Relaxed structures from a DFT study of Si3Ge (P-4m2) with Te on 2.08% of the Si sites (7.5×10²⁰ cm⁻³); ordered alloy, periodic array of neutral dopants, site beside 2 Si and 2 Ge, at the undoped r2SCAN lattice

They can include metastable forms, forms that only their symmetry keeps from distorting, and reference structures, such as a clean host or a free molecule. Many lattices were held, and may come from another functional.

A doped cell (16 Ge, 47 Si and 1 Te atoms), relaxed in r2SCAN on the undoped crystal's lattice:
64
Lattice="0 0 -10.9852 7.7711 7.7711 5.4926 7.7711 -7.7711 -5.4926" pbc="T T T"
Te 9.703 -5.828 -13.738
Si 5.811 -3.882 -12.395
Si 9.702 -3.639 -12.237
Ge 7.716 -3.874 -10.954
Si 7.762 -5.828 -9.577
Si 3.878 -1.95 -9.592
Si 7.753 -1.925 -9.572
Si 11.65 -1.926 -9.571
Si 7.778 1.943 -9.595
Si 11.625 1.943 -9.595
Si 9.702 -5.828 -8.247
Si 5.807 -1.933 -8.246
Si 9.701 -1.939 -8.246
Si 13.598 -1.933 -8.247
Si 5.874 1.943 -8.222
Si 9.702 1.943 -8.246
Si 13.531 1.943 -8.222
Si 5.799 -3.881 -6.921
Si 9.703 -3.887 -6.918
Si 5.821 -0.004 -6.903
Si 9.702 0.001 -6.906
Si 13.582 -0.004 -6.902
Si 5.821 3.89 -6.903
Si 9.702 3.884 -6.906
Si 1.931 -0.247 -6.744
Ge 7.75 -3.844 -5.54
Ge 11.655 -3.842 -5.539
Ge 3.917 -0.011 -5.46
Ge 7.764 0.005 -5.502
Ge 11.639 0.007 -5.501
Ge 15.487 -0.011 -5.461
Ge 3.917 3.896 -5.46
Ge 7.764 3.881 -5.502
Ge 11.639 3.878 -5.501
Si 7.513 -5.828 -4.257
Si 3.879 -1.96 -4.079
Si 7.755 -1.938 -4.1
Si 11.649 -1.936 -4.099
Si 3.872 1.943 -4.083
Si 7.759 1.943 -4.097
Si 11.644 1.943 -4.094
Si 7.755 5.823 -4.1
Si 5.827 -1.953 -2.754
Si 13.578 -1.952 -2.754
Si 9.702 -1.886 -2.78
Si 5.82 1.943 -2.756
Si 9.701 1.943 -2.757
Si 13.585 1.943 -2.756
Si 9.702 5.771 -2.78
Si 1.932 0.001 -1.426
Si 5.832 -0.006 -1.429
Si 9.702 0.02 -1.408
Si 13.57 -0.005 -1.428
Si 5.832 3.891 -1.429
Si 9.702 3.866 -1.408
Ge 3.884 -0.043 -0.047
Ge 7.759 0 -0.009
Ge 11.643 0 -0.008
Ge 7.759 3.885 -0.009
Ge 11.643 3.885 -0.008
Si 4.119 1.943 1.236
Si 7.753 5.811 1.413
Si 9.701 5.824 2.74
Ge 7.75 7.73 5.445

A doped cell (16 Ge, 47 Si and 1 Te atoms), relaxed in r2SCAN on the undoped crystal's lattice:
64
Lattice="0 0 -10.9852 7.7711 7.7711 5.4926 7.7711 -7.7711 -5.4926" pbc="T T T"
Te 7.771 -5.828 -15.071
Si 5.814 -3.853 -12.35
Si 9.728 -3.853 -12.35
Ge 7.771 -7.768 -10.976
Ge 7.771 -3.889 -10.976
Ge 7.771 -0.001 -10.984
Si 7.771 -5.828 -9.581
Si 3.873 -1.927 -9.579
Si 7.771 -1.942 -9.582
Si 11.669 -1.927 -9.579
Si 3.939 1.943 -9.602
Si 7.771 1.943 -9.583
Si 11.603 1.943 -9.602
Si 5.828 -5.828 -8.256
Si 5.821 -1.926 -8.256
Si 9.722 -1.926 -8.256
Si 1.947 -1.942 -8.231
Si 13.595 -1.942 -8.231
Si 5.846 1.943 -8.234
Si 9.696 1.943 -8.234
Si 2.184 1.943 -8.075
Si 13.358 1.943 -8.075
Si 5.781 -3.876 -6.945
Si 9.761 -3.876 -6.945
Si 1.957 -0.033 -6.857
Si 5.828 0 -6.898
Si 9.714 0 -6.898
Si 13.585 -0.033 -6.857
Si 5.828 3.886 -6.898
Si 9.714 3.886 -6.898
Ge 7.771 -3.623 -5.678
Ge 3.905 -0.01 -5.474
Ge 7.771 0.019 -5.497
Ge 11.638 -0.01 -5.474
Ge 3.905 3.895 -5.474
Ge 7.771 3.867 -5.497
Ge 11.638 3.895 -5.474
Si 3.898 -1.959 -4.087
Si 11.644 -1.959 -4.087
Si 7.771 -1.891 -4.06
Si 3.892 1.943 -4.088
Si 7.771 1.943 -4.081
Si 11.65 1.943 -4.088
Si 7.771 5.776 -4.06
Si 1.943 1.943 -2.763
Si 5.824 -1.943 -2.739
Si 9.718 -1.943 -2.739
Si 5.828 1.943 -2.742
Si 9.714 1.943 -2.742
Si 1.99 -0.009 -1.452
Si 13.552 -0.009 -1.452
Si 5.834 0.003 -1.405
Si 9.708 0.003 -1.405
Si 5.834 3.883 -1.405
Si 9.708 3.883 -1.405
Ge 3.89 -0.001 -0.006
Ge 11.652 -0.001 -0.006
Ge 3.89 3.887 -0.006
Ge 7.771 3.887 0.001
Ge 11.652 3.887 -0.006
Si 7.771 5.827 1.403
Si 5.821 5.811 2.729
Si 9.722 5.811 2.729
Ge 7.771 7.508 5.307
